Relaxed surfaces of GeMgCs2Te2S2 (P-421m)

Miller indices refer to the conventional cell with roughly a = 8.6 Å, c = 7.0 Å. A slab's termination, or an adsorbate's site, needn't be the most stable one. Unless it was free, the lattice is the bulk crystal's, which may come from another functional.

A (110) slab (8 Cs, 4 Ge, 4 Mg, 8 S and 8 Te atoms), relaxed in r2SCAN:
32
Lattice="6.9736 0 0 0 12.285 0 0 0 28.665" pbc="T T F"
Cs 2.369 12.277 8.426
Cs 4.315 6.032 8.463
Te 0.278 3.183 9.199
S 3.648 9.227 9.432
Te 6.792 7.218 11.023
Te 6.796 11.221 11.045
Ge 5.125 9.226 11.132
Mg 5.134 3.026 11.228
Mg 1.883 9.186 11.18
S 3.296 1.366 11.319
Ge 1.881 3.107 11.278
S 3.357 4.779 11.411
S 3.708 9.222 12.883
Te 0.148 3.065 13.221
Cs 5.218 0.001 14.349
Cs 5.218 6.143 14.316
Cs 1.81 12.27 14.303
Cs 1.81 6.127 14.362
Te 0.148 9.208 15.444
S 3.708 3.079 15.782
S 3.296 7.508 17.346
S 3.357 10.922 17.255
Ge 1.881 9.249 17.387
Mg 5.134 9.169 17.437
Mg 1.883 3.044 17.485
Ge 5.125 3.084 17.533
Te 6.792 1.075 17.642
Te 6.796 5.079 17.62
S 3.648 3.085 19.233
Te 0.278 9.325 19.466
Cs 2.369 6.135 20.239
Cs 4.315 12.174 20.202

A (110) slab (12 Cs, 6 Ge, 6 Mg, 12 S and 12 Te atoms), relaxed in r2SCAN with the first 20 atoms held:
48
Lattice="6.9736 0 0 0 12.285 0 0 0 34.8076" pbc="T T F"
Cs 1.79 0 14.333
Cs 5.183 0 14.333
Cs 1.79 6.143 14.333
Cs 5.183 6.143 14.333
Te 0.079 9.214 15.439
S 3.788 3.071 15.682
Te 6.894 1.107 17.404
Mg 2.003 3.071 17.404
Ge 5.208 3.071 17.404
Te 6.894 5.036 17.404
S 3.186 7.492 17.404
Ge 1.766 9.214 17.404
Mg 4.971 9.214 17.404
S 3.186 10.935 17.404
S 3.788 3.071 19.125
Te 0.079 9.214 19.368
Cs 1.79 0 20.475
Cs 5.183 0 20.475
Cs 1.79 6.143 20.475
Cs 5.183 6.143 20.475
Cs 2.342 12.277 8.431
Cs 4.297 6.046 8.463
Te 0.258 3.186 9.187
S 3.616 9.233 9.452
Te 6.761 7.226 11.037
Ge 5.095 9.234 11.149
Te 6.767 11.228 11.055
Mg 5.115 3.029 11.22
Mg 1.851 9.196 11.198
S 3.276 1.367 11.316
Ge 1.862 3.11 11.268
S 3.338 4.782 11.398
S 3.678 9.228 12.903
Te 0.131 3.071 13.209
Te 0.131 3.071 21.599
S 3.678 9.228 21.905
S 3.338 4.782 23.409
S 3.276 1.367 23.492
Ge 1.862 3.11 23.54
Mg 5.115 3.029 23.587
Mg 1.851 9.196 23.61
Ge 5.095 9.234 23.659
Te 6.761 7.226 23.771
Te 6.767 11.228 23.753
S 3.616 9.233 25.356
Te 0.258 3.186 25.62
Cs 4.297 6.046 26.344
Cs 2.342 12.277 26.377
